Relaxed point defects in CuHg2AlTe4 (Pmn21)

Each is one defect in a periodic cell, named by the atoms that it adds and removes. Nearby atoms may have rearranged, and its site needn't be the most stable one. Unless it was free, the lattice is the bulk crystal's, which may come from another functional.

One Te vacancy (Al6Cu6Hg12Te23, charge +2), relaxed in r2SCAN+rVV10:
47
Lattice="0 7.6707 -7.2907 8.7564 0 -7.2907 -8.7564 -7.6707 -7.2907" pbc="T T T"
Al -0.008 -1.931 -18.482
Hg 2.622 2.96 -18.408
Te -2.3 -2.393 -17.453
Hg 6.47 5.002 -14.732
Hg -2.282 -2.626 -14.623
Hg 2.23 -2.609 -14.634
Al -4.338 1.241 -14.575
Al 4.383 1.258 -14.58
Cu 0.031 -6.529 -14.549
Cu 0.034 1.172 -13.967
Te -2.12 -5.305 -13.81
Te -2.129 2.427 -13.814
Te 2.162 2.46 -13.844
Te -0.033 -1.276 -13.605
Te -4.408 -1.151 -13.549
Te 4.326 -1.124 -13.513
Hg -2.597 -4.706 -11.156
Hg -6.46 -5.264 -11.014
Al -0.042 -1.2 -10.983
Cu -4.415 -1.126 -11.003
Hg -2.123 2.548 -10.959
Hg 2.231 2.563 -11.019
Hg 6.651 2.551 -10.983
Cu 4.318 6.482 -11.022
Cu 4.325 -1.144 -10.942
Te -6.477 -2.467 -10.173
Te 2.215 5.268 -10.212
Te 2.177 -2.25 -10.06
Te -2.283 -2.223 -10.053
Te -4.214 -6.577 -9.91
Te -4.418 1.181 -9.926
Te 0.047 1.169 -9.873
Te 4.43 1.191 -9.95
Hg 2.213 5.066 -7.427
Cu 0.017 1.175 -7.305
Al 4.369 1.24 -7.327
Hg -2.239 -2.557 -7.221
Hg 2.166 -2.502 -7.229
Te -6.6 -5.293 -6.5
Te -2.123 2.382 -6.513
Te 2.147 2.406 -6.525
Te -0.042 6.416 -6.359
Te -0.047 -1.129 -6.252
Te 4.409 -1.14 -6.27
Al -0.042 -1.244 -3.629
Te -2.303 -2.405 -2.929
Te 0.058 1.15 -2.535

One Te vacancy (Al6Cu6Hg12Te23, charge -2), loosely relaxed in r2SCAN+rVV10:
47
Lattice="0 7.6707 -7.2907 8.7564 0 -7.2907 -8.7564 -7.6707 -7.2907" pbc="T T T"
Hg 2.308 2.379 -18.574
Al 0.055 -1.367 -18.37
Te -2.19 -2.456 -17.492
Te 0.079 1.102 -17.375
Hg -1.394 -1.233 -14.894
Cu -0.107 1.069 -14.805
Hg 6.55 5.006 -14.659
Cu 0.035 -6.486 -14.593
Al 4.321 1.103 -14.572
Al -4.484 1.152 -14.55
Te -2.108 -5.093 -13.99
Te -2.173 2.358 -13.878
Te 2.01 2.241 -13.823
Te -4.192 -1.275 -13.585
Te 3.989 -1.274 -13.568
Hg 0.836 -0.896 -13.161
Hg -2.119 -5.171 -11.206
Hg -6.42 -4.958 -10.966
Cu -4.476 -1.266 -11.014
Cu 4.371 -1.264 -11.005
Hg -2.07 2.43 -11.045
Hg 2.239 2.459 -10.973
Cu 4.426 6.462 -10.955
Hg 6.713 2.506 -10.895
Al 0.195 -1.355 -10.739
Te -2.182 -2.424 -10.258
Te 2.269 5.192 -10.221
Te 2.362 -2.629 -10.024
Te -6.565 -2.38 -9.959
Te -4.298 -6.541 -9.925
Te -4.315 1.084 -9.929
Te 4.457 1.068 -9.936
Te 0.072 1.084 -9.753
Hg -2.554 -2.596 -7.415
Al 4.486 1.234 -7.284
Hg 2.331 5.047 -7.342
Hg 2.139 -2.615 -7.236
Cu -0.013 1.103 -7.171
Te -6.601 -5.085 -6.724
Te -2.225 2.319 -6.479
Te 2.177 2.328 -6.507
Te 0.033 6.441 -6.416
Te -0.172 -1.298 -6.296
Te 4.388 -1.19 -6.243
Al 0.001 -1.327 -3.667
Te -2.238 -2.509 -2.919
Te 0.143 1.062 -2.618

One Te vacancy (Al6Cu6Hg12Te23, charge +1, atomic moments summing to 0.7 μB), loosely relaxed in r2SCAN+rVV10:
47
Lattice="0 7.6707 -7.2907 8.7564 0 -7.2907 -8.7564 -7.6707 -7.2907" pbc="T T T"
Al -0.049 -1.8 -18.427
Hg 2.035 2.716 -18.333
Te -2.319 -2.387 -17.383
Al -4.38 1.233 -14.682
Hg 6.445 5.078 -14.683
Cu -0.166 -6.414 -14.628
Hg 2.141 -2.636 -14.588
Al 4.341 1.242 -14.599
Hg -2.272 -2.761 -14.485
Cu -0.093 1.28 -14.21
Te 2.097 2.463 -13.897
Te -2.22 2.522 -13.825
Te -0.075 -1.157 -13.647
Te -4.4 -1.125 -13.553
Te -2.208 -5.331 -13.527
Hg -6.351 -5.338 -11.058
Cu -4.37 -1.163 -10.957
Al -0.088 -1.205 -10.993
Cu 4.327 -1.152 -10.99
Hg -2.243 2.527 -11.001
Hg 6.576 2.536 -10.991
Hg 2.111 2.602 -11.048
Cu 4.366 6.681 -10.906
Hg -0.644 -5.472 -10.405
Te -2.253 -2.519 -10.303
Te -6.533 -2.429 -10.16
Te 2.236 5.322 -10.209
Te 2.164 -2.298 -10.139
Te -3.973 -6.293 -9.966
Te -4.533 1.212 -9.954
Te 4.339 1.195 -9.976
Te -0.045 1.165 -9.872
Hg -2.229 -2.467 -7.53
Hg 2.189 5.113 -7.403
Hg 2.168 -2.472 -7.293
Cu -0.019 1.19 -7.289
Al 4.414 1.274 -7.323
Te 2.13 2.43 -6.556
Te -6.689 -5.338 -6.548
Te -2.173 2.42 -6.533
Te -4.427 -1.155 -6.277
Te -0.08 -1.136 -6.278
Te -0.065 6.511 -6.332
Te 4.358 -1.102 -6.21
Al -0.051 -1.226 -3.637
Te -2.304 -2.393 -2.903
Te 0.047 1.189 -2.599

One Te vacancy (Al6Cu6Hg12Te23, charge -1, atomic moments summing to 0.6 μB), relaxed in r2SCAN+rVV10:
47
Lattice="0 7.6707 -7.2907 8.7564 0 -7.2907 -8.7564 -7.6707 -7.2907" pbc="T T T"
Hg 2.322 2.362 -18.554
Al 0.096 -1.383 -18.36
Te -2.164 -2.45 -17.48
Te 0.083 1.069 -17.339
Hg -1.496 -1.248 -14.887
Cu -0.119 1.081 -14.787
Hg 6.575 5.016 -14.669
Cu 0.026 -6.496 -14.593
Al 4.33 1.126 -14.569
Al -4.502 1.168 -14.549
Te -2.094 -5.102 -13.977
Te -2.19 2.358 -13.864
Te 2.014 2.269 -13.832
Te -4.203 -1.259 -13.572
Te 4.004 -1.252 -13.567
Hg 0.845 -0.93 -13.226
Hg -2.121 -5.219 -11.201
Hg -6.432 -4.961 -10.964
Cu -4.462 -1.268 -11
Cu 4.362 -1.254 -11.002
Hg -2.083 2.46 -11.036
Hg 2.257 2.488 -10.979
Cu 4.448 6.465 -10.959
Hg 6.71 2.489 -10.891
Al 0.131 -1.354 -10.736
Te -2.207 -2.464 -10.255
Te 2.282 5.207 -10.225
Te 2.326 -2.611 -10.078
Te -4.311 -6.541 -9.919
Te -6.538 -2.392 -9.937
Te -4.306 1.085 -9.921
Te 4.45 1.073 -9.933
Te 0.07 1.088 -9.792
Hg -2.533 -2.579 -7.41
Hg 2.322 5.009 -7.366
Hg 2.146 -2.597 -7.264
Al 4.497 1.229 -7.28
Cu -0.009 1.1 -7.19
Te -6.624 -5.089 -6.699
Te -2.197 2.332 -6.476
Te 2.183 2.311 -6.506
Te 0.061 6.439 -6.406
Te -0.167 -1.296 -6.305
Te 4.399 -1.201 -6.248
Al 0.002 -1.32 -3.669
Te -2.243 -2.489 -2.919
Te 0.147 1.067 -2.613

One Hg vacancy (Al6Cu6Hg11Te24, charge -2), relaxed in r2SCAN+rVV10:
47
Lattice="0 7.6707 -7.2907 8.7564 0 -7.2907 -8.7564 -7.6707 -7.2907" pbc="T T T"
Al -0.039 -1.202 -18.177
Te -2.276 -2.404 -17.429
Te 0.307 1.191 -17.264
Cu 0.038 1.148 -14.709
Al 4.375 1.22 -14.691
Hg 6.497 5.086 -14.682
Hg 2.17 -2.769 -14.594
Hg -2.214 -2.588 -14.57
Al -4.42 1.293 -14.591
Cu 0.135 -6.486 -14.543
Te -2.087 -5.281 -13.772
Te -2.106 2.369 -13.821
Te 2.164 2.445 -13.823
Te 0.01 -1.155 -13.578
Te 8.688 6.485 -13.551
Te -4.383 -1.118 -13.504
Te 4.323 -1.131 -13.529
Hg -6.502 -5.101 -10.989
Hg -2.327 2.426 -10.954
Hg 2.204 2.557 -11.036
Hg 6.645 2.558 -10.979
Hg -1.898 -5.093 -10.868
Al 0.049 -1.233 -10.917
Cu 4.234 -1.203 -10.91
Cu -4.418 -1.057 -10.892
Cu 4.347 6.534 -10.93
Te 2.166 -2.614 -10.314
Te -2.261 -2.341 -10.182
Te 2.204 5.282 -10.153
Te -6.543 -2.405 -10.146
Te -4.664 1.326 -9.984
Te -4.269 -6.452 -9.935
Te -0.004 1.189 -9.885
Te 4.402 1.164 -9.917
Hg 2.165 -2.528 -7.561
Hg -2.294 -2.612 -7.345
Cu 0.006 1.149 -7.301
Al 4.42 1.26 -7.28
Hg 2.184 5.144 -7.314
Te -2.153 2.396 -6.53
Te 2.151 2.415 -6.532
Te -0.032 -1.202 -6.292
Te -6.544 -5.316 -6.243
Te 4.326 -1.141 -6.234
Al -0.052 -1.26 -3.657
Te -2.304 -2.425 -2.924
Te 0.058 1.126 -2.564

One Al vacancy (Al5Cu6Hg12Te24, charge -3), loosely relaxed in r2SCAN+rVV10:
47
Lattice="0 7.6707 -7.2907 8.7564 0 -7.2907 -8.7564 -7.6707 -7.2907" pbc="T T T"
Al -0.046 -1.223 -18.243
Hg 2.324 2.792 -18.201
Te -2.283 -2.41 -17.493
Te 0.066 1.161 -17.201
Hg -2.003 -2.509 -14.659
Cu 0.035 -6.497 -14.567
Hg 2.03 -2.458 -14.649
Cu 0.024 1.043 -14.595
Al 4.351 1.213 -14.579
Hg 6.474 5.078 -14.647
Al -4.364 1.241 -14.539
Te -2.13 -5.249 -13.783
Te -2.118 2.379 -13.754
Te 2.141 2.422 -13.785
Te -4.347 -1.176 -13.519
Te -0.013 -1.177 -13.375
Hg -6.488 -5.127 -11.004
Hg 6.628 2.538 -10.997
Hg -2.086 -4.903 -10.886
Cu -4.401 -1.23 -10.904
Cu 4.253 -1.219 -10.887
Hg 1.998 2.49 -10.907
Cu 4.336 6.525 -10.938
Hg -1.95 2.509 -10.846
Te 2.009 -2.237 -10.267
Te -6.577 -2.413 -10.192
Te -2.181 -2.255 -10.227
Te 2.201 5.262 -10.191
Te -4.298 -6.49 -9.891
Te 0.038 0.894 -9.904
Te -4.354 1.161 -9.919
Te 4.394 1.187 -9.932
Hg 2.194 -2.604 -7.568
Hg -2.359 -2.676 -7.539
Cu 0.013 1.134 -7.379
Hg 2.233 5.117 -7.363
Al 4.423 1.256 -7.306
Te -6.58 -5.228 -6.5
Te -2.131 2.38 -6.535
Te 2.145 2.395 -6.536
Te -0.065 -1.236 -6.303
Te -0.035 6.476 -6.304
Te -4.391 -1.159 -6.211
Te 4.318 -1.131 -6.232
Al -0.048 -1.258 -3.697
Te -2.293 -2.405 -2.892
Te 0.05 1.128 -2.583

One Al vacancy (Al5Cu6Hg12Te24, charge -2, atomic moments summing to 0.7 μB), relaxed in r2SCAN+rVV10:
47
Lattice="0 7.6707 -7.2907 8.7564 0 -7.2907 -8.7564 -7.6707 -7.2907" pbc="T T T"
Al -0.026 -1.229 -18.248
Hg 2.333 2.799 -18.213
Te -2.274 -2.408 -17.498
Te 0.078 1.162 -17.2
Hg -2.002 -2.502 -14.676
Cu 0.029 -6.488 -14.56
Hg 2.014 -2.456 -14.649
Cu 0.019 1.048 -14.606
Al 4.341 1.206 -14.578
Al -4.371 1.253 -14.551
Hg 6.484 5.076 -14.643
Te -2.134 -5.241 -13.784
Te -2.116 2.383 -13.764
Te 2.126 2.416 -13.787
Te -4.343 -1.165 -13.528
Te 4.354 -1.173 -13.503
Te -0.025 -1.162 -13.356
Hg -6.503 -5.14 -11.01
Hg 6.63 2.536 -11.004
Hg -2.072 -4.923 -10.9
Cu -4.391 -1.214 -10.914
Cu 4.242 -1.228 -10.889
Hg -1.962 2.514 -10.858
Hg 2.036 2.486 -10.924
Cu 4.332 6.517 -10.936
Te 1.988 -2.231 -10.26
Te -6.553 -2.418 -10.192
Te -2.176 -2.253 -10.225
Te 2.201 5.251 -10.173
Te -4.293 -6.489 -9.907
Te 0.034 0.902 -9.904
Te -4.354 1.167 -9.92
Te 4.396 1.174 -9.925
Hg 2.199 -2.592 -7.563
Hg -2.327 -2.651 -7.519
Cu 0.009 1.117 -7.382
Al 4.412 1.251 -7.299
Hg 2.231 5.118 -7.344
Te -6.589 -5.222 -6.499
Te -2.138 2.373 -6.538
Te 2.128 2.389 -6.543
Te -0.059 -1.232 -6.283
Te -0.035 6.484 -6.304
Te 4.323 -1.144 -6.227
Al -0.048 -1.264 -3.676
Te -2.3 -2.412 -2.887
Te 0.045 1.128 -2.572

One interstitial Te atom (Al6Cu6Hg12Te25, charge -2), loosely relaxed in r2SCAN+rVV10:
49
Lattice="0 7.6707 -7.2907 8.7564 0 -7.2907 -8.7564 -7.6707 -7.2907" pbc="T T T"
Al -0.073 -1.633 -18.284
Te -2.316 -2.576 -17.432
Te 0.365 0.584 -17.214
Al 4.34 1.171 -14.771
Hg 6.49 5.037 -14.786
Cu -0.043 0.985 -14.717
Cu 0.1 -6.615 -14.589
Hg 2.068 -2.804 -14.596
Al -4.438 1.181 -14.638
Hg -2.173 -2.715 -14.54
Te 2.088 2.36 -13.981
Te -2.117 -5.433 -13.858
Te -2.152 2.312 -13.929
Te -4.459 -1.254 -13.648
Te 4.207 -1.119 -13.554
Te -0.045 -1.251 -13.481
Cu -4.838 -1.171 -11.154
Hg 2.265 2.524 -11.189
Hg 6.947 2.535 -11.191
Hg -1.802 -5.674 -11.089
Hg -6.366 -5.317 -11.139
Cu 4.689 -0.811 -11.082
Hg -2.193 2.497 -11.085
Cu 4.422 6.44 -10.981
Al -0.032 -1.23 -10.817
Hg 2.357 -4.379 -10.479
Te 2.242 5.238 -10.306
Te -6.585 -2.721 -10.174
Te -4.558 1.239 -10.122
Te -4.2 -6.592 -9.965
Te 0.056 1.314 -9.995
Te 4.617 1.481 -10.004
Te -0.282 -3.646 -9.945
Te -2.637 -1.401 -9.935
Te 2.526 -1.431 -9.901
Hg 2.147 4.965 -7.509
Hg -2.46 -2.704 -7.446
Hg 2.101 -2.586 -7.377
Cu -0.009 1.086 -7.429
Al 4.402 1.123 -7.413
Te -2.162 2.338 -6.695
Te 2.149 2.271 -6.641
Te -6.584 -5.402 -6.337
Te -0.168 -1.227 -6.348
Te -0.038 6.329 -6.345
Te 4.397 -1.212 -6.246
Al -0.014 -1.303 -3.744
Te -2.268 -2.42 -3.005
Te 0.159 1.032 -2.607

One interstitial Te atom (Al6Cu6Hg12Te25, charge -3, atomic moments summing to 0.5 μB), loosely relaxed in r2SCAN+rVV10:
49
Lattice="0 7.6707 -7.2907 8.7564 0 -7.2907 -8.7564 -7.6707 -7.2907" pbc="T T T"
Al -0.056 -1.643 -18.29
Te -2.298 -2.575 -17.423
Te 0.377 0.575 -17.2
Al 4.346 1.163 -14.794
Hg 6.512 5.041 -14.788
Cu -0.023 1.013 -14.717
Cu 0.108 -6.634 -14.596
Al -4.418 1.157 -14.639
Hg 2.009 -2.869 -14.532
Hg -2.129 -2.698 -14.496
Te 2.103 2.36 -13.975
Te -2.105 -5.46 -13.862
Te -2.145 2.301 -13.942
Te -4.447 -1.248 -13.635
Te 4.133 -1.069 -13.534
Te -0.028 -1.169 -13.443
Hg -6.353 -5.306 -11.156
Cu -4.886 -1.131 -11.159
Hg 2.296 2.499 -11.179
Hg 6.994 2.561 -11.21
Hg -1.776 -5.743 -11.109
Cu 4.701 -0.801 -11.076
Hg -2.213 2.481 -11.112
Cu 4.435 6.427 -10.991
Al -0.046 -1.189 -10.805
Hg 2.302 -4.374 -10.427
Te 2.246 5.232 -10.333
Te -6.578 -2.728 -10.16
Te -4.576 1.253 -10.139
Te -4.198 -6.604 -9.967
Te -0.342 -3.616 -9.964
Te -2.661 -1.401 -9.963
Te 0.046 1.351 -9.984
Te 4.657 1.49 -9.994
Te 2.512 -1.408 -9.91
Hg 2.186 4.962 -7.524
Hg -2.557 -2.675 -7.409
Hg 2.076 -2.593 -7.4
Cu -0.01 1.094 -7.427
Al 4.414 1.105 -7.412
Te -2.174 2.337 -6.707
Te 2.161 2.257 -6.657
Te -0.194 -1.211 -6.363
Te -6.565 -5.487 -6.308
Te 4.393 -1.222 -6.258
Te -0.015 6.322 -6.342
Al -0.011 -1.304 -3.77
Te -2.264 -2.425 -3.021
Te 0.177 1.016 -2.611

One interstitial Hg atom (Al6Cu6Hg13Te24, charge +2), relaxed in r2SCAN+rVV10:
49
Lattice="0 7.6707 -7.2907 8.7564 0 -7.2907 -8.7564 -7.6707 -7.2907" pbc="T T T"
Al -0.079 -1.303 -18.229
Hg 1.974 2.395 -18.04
Te -2.316 -2.493 -17.516
Te -0.207 1.079 -17.094
Hg 2.106 -2.521 -14.781
Hg -2.26 -2.561 -14.715
Cu -0.007 -6.478 -14.612
Al -4.375 1.235 -14.624
Al 4.418 1.388 -14.606
Cu 0.041 1.18 -14.534
Hg 6.544 5.152 -14.472
Te -2.155 -5.25 -13.891
Te -2.151 2.428 -13.752
Te 2.147 2.463 -13.829
Te -0.062 -1.177 -13.602
Te -8.718 -1.109 -13.553
Te -4.39 -1.136 -13.549
Hg -6.472 -5.075 -11.095
Hg -2.227 -5.054 -11.112
Cu 4.328 -1.426 -11.069
Al -0.049 -1.28 -10.992
Cu -4.407 -1.099 -10.987
Hg 2.343 2.537 -11.029
Hg 6.672 2.463 -10.991
Cu 4.342 6.503 -10.913
Hg -1.877 2.593 -10.732
Te -6.529 -2.367 -10.248
Te -2.3 -2.382 -10.223
Te 2.244 5.227 -10.171
Te 2.122 -2.476 -10.097
Te 4.446 0.953 -10.027
Te -4.351 -6.495 -9.945
Te 0.188 1.06 -9.859
Te -4.306 1.227 -9.939
Hg -2.229 -2.572 -7.445
Al 4.384 1.208 -7.38
Hg 2.193 5.107 -7.364
Cu 0.031 1.148 -7.292
Hg 2.165 -2.489 -7.237
Te 2.162 2.405 -6.593
Te -6.582 -5.207 -6.466
Te -2.065 2.445 -6.532
Te -4.423 -1.062 -6.393
Te -0.1 -1.165 -6.267
Te 4.354 -1.111 -6.196
Hg -4.375 -3.861 -4.841
Al 0.046 -1.217 -3.641
Te -2.17 -2.359 -2.763
Te 0.141 1.187 -2.578

One interstitial Al atom (Al7Cu6Hg12Te24, charge +3), loosely relaxed in r2SCAN+rVV10:
49
Lattice="0 7.6707 -7.2907 8.7564 0 -7.2907 -8.7564 -7.6707 -7.2907" pbc="T T T"
Al -0.071 -1.198 -18.216
Hg 2.182 2.528 -18.092
Te -2.342 -2.234 -17.357
Te -0.023 1.132 -17.033
Cu 0.301 -6.664 -14.755
Hg -2.111 -2.652 -14.583
Al 4.406 1.219 -14.57
Hg 6.411 5.052 -14.636
Hg 2.174 -2.58 -14.53
Cu 0.087 1.16 -14.461
Al -4.233 1.31 -14.365
Te -1.907 -5.361 -13.902
Te 2.2 2.482 -13.825
Te -2.004 2.445 -13.697
Te -4.297 -1.158 -13.482
Te -0.015 -1.171 -13.485
Te 4.366 -1.158 -13.494
Hg -1.774 -4.961 -11.156
Hg 6.185 2.935 -11.182
Hg -6.513 -4.82 -11.126
Hg 2.231 1.941 -11.142
Al -0.102 -1.306 -10.854
Cu -4.479 -1.157 -10.926
Cu 4.306 -1.191 -10.944
Hg -2.104 2.568 -10.896
Cu 4.23 6.599 -10.836
Te -2.381 -2.444 -10.15
Te 2.187 -2.403 -10.138
Te -6.603 -2.296 -10.052
Te 2.096 5.278 -10.06
Te 4.548 1.122 -9.86
Te -4.324 1.161 -9.903
Te -0.005 1.089 -9.769
Te -4.449 -6.381 -9.748
Al -6.641 -7.623 -8.971
Hg -2.275 -2.613 -7.345
Hg 2.202 -2.437 -7.347
Cu 0.095 1.143 -7.205
Al 4.526 1.219 -7.233
Hg 2.224 5.094 -7.107
Te -2.077 2.388 -6.535
Te 2.25 2.385 -6.547
Te -6.542 -5.287 -6.395
Te -0.065 -1.206 -6.277
Te -0.076 6.442 -6.27
Te 4.37 -1.124 -6.116
Al -0.158 -1.275 -3.679
Te -2.346 -2.421 -2.841
Te -0.049 1.224 -2.748

One interstitial Al atom (Al7Cu6Hg12Te24, charge +2, atomic moments summing to 0.6 μB), relaxed in r2SCAN+rVV10:
49
Lattice="0 7.6707 -7.2907 8.7564 0 -7.2907 -8.7564 -7.6707 -7.2907" pbc="T T T"
Hg 2.21 2.433 -18.316
Al -0.065 -1.244 -18.237
Te -2.316 -2.4 -17.495
Te 0.042 1.114 -17.103
Hg -2.345 -2.692 -14.714
Hg 2.242 -2.687 -14.746
Cu 0.033 -6.542 -14.607
Al -4.361 1.202 -14.593
Al 4.447 1.249 -14.614
Hg 6.527 5.08 -14.649
Cu 0.05 1.05 -14.529
Te -2.095 -5.316 -13.808
Te -2.094 2.263 -13.748
Te 2.183 2.349 -13.733
Te 0.02 -1.305 -13.501
Te -4.359 -1.172 -13.499
Al 2.219 -0.011 -12.097
Hg 6.756 2.629 -11.089
Hg -2.094 -5.175 -10.998
Hg -6.543 -5.135 -11.034
Cu 4.194 -1.098 -10.987
Hg -2.133 2.621 -10.951
Al -0.152 -1.367 -10.864
Cu -4.462 -1.165 -10.938
Cu 4.314 6.54 -10.931
Hg 2.315 2.806 -10.803
Te -2.392 -2.486 -10.16
Te -6.578 -2.417 -10.218
Te 2.145 -2.492 -10.117
Te 2.141 5.427 -10.106
Te 0.07 1.099 -9.962
Te -4.348 -6.477 -9.921
Te -4.314 1.158 -9.931
Te 4.473 1.227 -9.946
Hg -2.048 -2.839 -7.42
Cu 0.059 1.116 -7.382
Hg 2.189 -2.485 -7.28
Al 4.395 1.225 -7.283
Hg 2.198 5.086 -7.272
Te -2.06 2.395 -6.597
Te 2.146 2.38 -6.556
Te -6.599 -5.313 -6.519
Te -4.321 -1.186 -6.303
Te -0.095 -1.184 -6.299
Te -0.035 6.484 -6.287
Te 4.384 -1.157 -6.208
Al -0.144 -1.222 -3.668
Te -2.393 -2.363 -2.892
Te 0.025 1.146 -2.588

Te in place of one Cu atom (Al6Cu5Hg12Te25, charge +3), relaxed in r2SCAN+rVV10:
48
Lattice="0 7.6707 -7.2907 8.7564 0 -7.2907 -8.7564 -7.6707 -7.2907" pbc="T T T"
Al -0.037 -1.232 -18.198
Hg 2.306 2.618 -18.078
Te -2.299 -2.367 -17.501
Te 0.09 1.151 -17.175
Hg 6.243 4.957 -14.783
Hg -2.226 -2.372 -14.736
Hg 2.213 -2.277 -14.698
Te 0.029 -6.534 -14.568
Cu 0.064 1.137 -14.585
Al -4.262 1.226 -14.583
Al 4.403 1.242 -14.575
Te -2.052 2.386 -13.814
Te 2.163 2.411 -13.837
Te -2.449 -5.022 -13.642
Te -0.04 -1.165 -13.537
Te -4.44 -1.139 -13.492
Hg 2.196 2.501 -11.056
Hg -6.296 -4.979 -11.041
Cu 4.322 -1.167 -10.952
Hg -2.07 2.509 -11.01
Hg 6.455 2.625 -11.014
Cu 4.319 6.5 -10.968
Al -0.038 -1.254 -10.905
Cu -4.418 -1.152 -10.937
Hg -2.094 -5.057 -10.736
Te -6.544 -2.358 -10.174
Te 2.23 5.212 -10.23
Te -2.301 -2.361 -10.148
Te 2.217 -2.359 -10.139
Te -4.333 -6.545 -9.911
Te 0.058 1.131 -9.852
Te 4.392 1.147 -9.931
Te -4.282 1.153 -9.911
Hg 2.375 4.977 -7.479
Hg -2.223 -2.621 -7.349
Hg 2.173 -2.576 -7.336
Cu -0.021 1.124 -7.303
Al 4.301 1.22 -7.328
Te -2.111 2.391 -6.507
Te 2.084 2.367 -6.504
Te -6.291 -5 -6.398
Te -0.04 -1.199 -6.282
Te -0.064 6.139 -6.291
Te -4.329 -1.131 -6.206
Te 4.351 -1.132 -6.226
Al -0.053 -1.424 -3.677
Te -2.331 -2.459 -2.946
Te 0.058 1.125 -2.89

Te in place of one Cu atom (Al6Cu5Hg12Te25, charge +1), relaxed in r2SCAN+rVV10:
48
Lattice="0 7.6707 -7.2907 8.7564 0 -7.2907 -8.7564 -7.6707 -7.2907" pbc="T T T"
Al -0.06 -1.266 -18.223
Hg 2.213 2.601 -18.082
Te -2.302 -2.312 -17.344
Te -0.022 1.161 -17.271
Hg 6.247 5.034 -14.762
Hg 2.125 -2.107 -14.742
Cu 0.112 1.11 -14.693
Al -4.241 1.304 -14.603
Al 4.446 1.279 -14.563
Hg -2.418 -2.605 -14.484
Te -2.181 -5.282 -13.91
Te -1.959 2.371 -13.855
Te 2.171 2.403 -13.858
Te -4.52 -1.061 -13.508
Te -0.157 -1.15 -13.543
Te 4.408 -1.086 -13.497
Hg -2.195 -5.047 -11.142
Hg -2.116 2.529 -11.062
Hg 2.156 2.529 -11.059
Hg -6.459 -5.053 -10.972
Al -0.052 -1.225 -10.913
Cu 4.321 -1.161 -10.935
Cu -4.405 -1.134 -10.947
Hg 6.364 2.738 -10.938
Cu 4.336 6.526 -10.918
Te -6.543 -2.36 -10.188
Te -2.297 -2.398 -10.18
Te 2.224 5.24 -10.196
Te 2.193 -2.35 -10.125
Te -4.323 -6.476 -9.926
Te -4.314 1.184 -9.899
Te 4.333 1.159 -9.905
Te 0.006 1.157 -9.832
Te -7.796 -6.886 -7.373
Hg -2.302 -2.657 -7.377
Hg 2.357 4.861 -7.427
Hg 2.147 -2.547 -7.308
Cu -0.06 1.117 -7.272
Al 4.338 1.262 -7.275
Te 2.08 2.283 -6.463
Te -6.072 -4.762 -6.358
Te -2.117 2.435 -6.444
Te -0.106 -1.219 -6.279
Te 4.322 -1.117 -6.196
Te -0.079 5.939 -6.232
Al -0.036 -1.327 -3.66
Te -2.31 -2.439 -2.94
Te -0.053 1.169 -2.76

Te in place of one Hg atom (Al6Cu6Hg11Te25, charge +1, atomic moments summing to 0.6 μB), relaxed in r2SCAN+rVV10:
48
Lattice="0 7.6707 -7.2907 8.7564 0 -7.2907 -8.7564 -7.6707 -7.2907" pbc="T T T"
Al -0.004 -1.414 -18.32
Te 2.126 2.492 -17.71
Te -2.276 -2.422 -17.478
Te -0.185 0.895 -17.072
Hg -2.222 -2.599 -14.654
Cu 0.081 -6.518 -14.596
Hg 2.191 -2.612 -14.641
Al -4.379 1.242 -14.601
Hg 6.493 5.068 -14.606
Cu 0.007 1.128 -14.507
Al 4.386 1.231 -14.544
Te -2.091 -5.285 -13.857
Te 2.133 2.475 -13.913
Te -2.135 2.395 -13.822
Te -4.399 -1.169 -13.582
Te -0.017 -1.215 -13.56
Hg -2.089 -5.042 -11.08
Hg 2.2 2.576 -11.109
Hg -6.5 -5.178 -11.043
Cu -4.414 -1.287 -11.033
Cu 4.422 -1.044 -10.984
Hg 6.657 2.554 -10.967
Hg -2.082 2.698 -11.042
Al -0.045 -1.163 -10.944
Cu 4.352 6.527 -10.918
Te -6.525 -2.478 -10.172
Te -2.24 -2.39 -10.163
Te 2.222 5.268 -10.217
Te 2.272 -2.147 -10.144
Te -4.278 -6.473 -9.935
Te -4.259 1.005 -9.912
Te -0.004 1.239 -9.88
Te 4.393 1.246 -9.928
Hg 2.189 5.059 -7.419
Hg -2.242 -2.601 -7.339
Hg 2.192 -2.424 -7.341
Cu -0.007 1.166 -7.307
Al 4.388 1.256 -7.3
Te -6.596 -5.277 -6.514
Te -2.136 2.401 -6.512
Te 2.136 2.395 -6.546
Te -0.073 -1.16 -6.278
Te -0.007 6.462 -6.338
Te -4.403 -1.16 -6.24
Te 4.388 -1.109 -6.198
Al -0.029 -1.25 -3.651
Te -2.293 -2.345 -2.846
Te 0.065 1.134 -2.58

Cu in place of one Te atom (Al6Cu7Hg12Te23, charge -1), relaxed in r2SCAN+rVV10:
48
Lattice="0 7.6707 -7.2907 8.7564 0 -7.2907 -8.7564 -7.6707 -7.2907" pbc="T T T"
Al 0.006 -1.383 -18.286
Hg 2.269 2.39 -18.342
Te -0.031 1.11 -17.356
Te -2.197 -2.434 -17.299
Cu -0.292 1.283 -14.856
Cu -0.192 -6.551 -14.61
Hg -1.397 -1.119 -14.577
Al 4.303 1.104 -14.578
Al -4.51 1.28 -14.603
Hg 6.518 4.997 -14.608
Te -2.225 -5.072 -14.019
Te -2.283 2.534 -13.866
Te 1.964 2.117 -13.764
Te -4.326 -1.133 -13.605
Hg 1.555 -2.452 -13.395
Cu 0.547 -0.151 -13.116
Hg -2.212 -5.215 -11.261
Al 0.234 -1.495 -11.083
Hg -6.53 -4.942 -11.04
Cu 4.419 -1.296 -10.991
Cu -4.542 -1.244 -11.038
Hg -2.071 2.472 -11.021
Hg 2.262 2.513 -10.889
Hg 6.687 2.587 -10.912
Cu 4.469 6.469 -10.9
Te -2.184 -2.433 -10.467
Te -2.213 5.161 -10.161
Te 2.26 5.229 -10.224
Te -4.399 -6.495 -9.953
Te 2.37 -2.602 -9.987
Te 0.069 0.939 -9.979
Te 4.457 1.051 -9.963
Te -6.58 -2.395 -9.92
Te -4.298 1.071 -9.926
Hg -2.325 -2.518 -7.683
Hg 2.266 5.073 -7.368
Cu -0.035 1.084 -7.335
Al 4.414 1.201 -7.312
Hg 2.136 -2.646 -7.187
Te -6.801 -5.231 -6.568
Te 2.108 2.34 -6.591
Te -2.206 2.297 -6.512
Te -4.465 -1.304 -6.297
Te -0.13 -1.267 -6.31
Te -0.014 6.423 -6.343
Te 4.373 -1.2 -6.197
Al -0.015 -1.31 -3.671
Te 0.092 1.073 -2.614
